Relaxed surfaces of CaLa2C (P-3m1)

Miller indices refer to the conventional cell with roughly a = 3.8 Å, c = 10.2 Å. A slab's termination, or an adsorbate's site, needn't be the most stable one. Unless it was free, the lattice is the bulk crystal's, which may come from another functional.

A (0001) slab (1 C, 1 Ca and 2 La atoms), relaxed in RPBE with the first atom held:
4
Lattice="3.8305 0 0 -1.9152 3.3173 0 0 0 22.2196" pbc="T T F"
Ca 0 0 6.544
La 0 2.212 10.265
C 0 0 11.764
La 1.915 1.106 13.126

A (0001) slab with CO added as an adsorbate (4 C, 3 Ca, 6 La and 1 O atoms), relaxed in RPBE with the first 3 atoms held:
14
Lattice="0 6.6345 0 -5.7457 3.3173 0 0 0 22.2196" pbc="T T F"
Ca 0 0 6.544
Ca -1.915 3.317 6.544
Ca -3.83 6.635 6.544
La -3.792 2.189 10.307
La -0.002 2.208 10.352
La -1.913 5.533 10.352
C -5.641 3.257 11.643
C -1.903 3.315 11.666
C -3.822 6.625 11.666
La -3.862 4.34 13.242
La -5.69 7.809 13.242
La -1.982 1.145 13.257
C -3.697 2.134 14.581
O -4.755 2.745 15.035
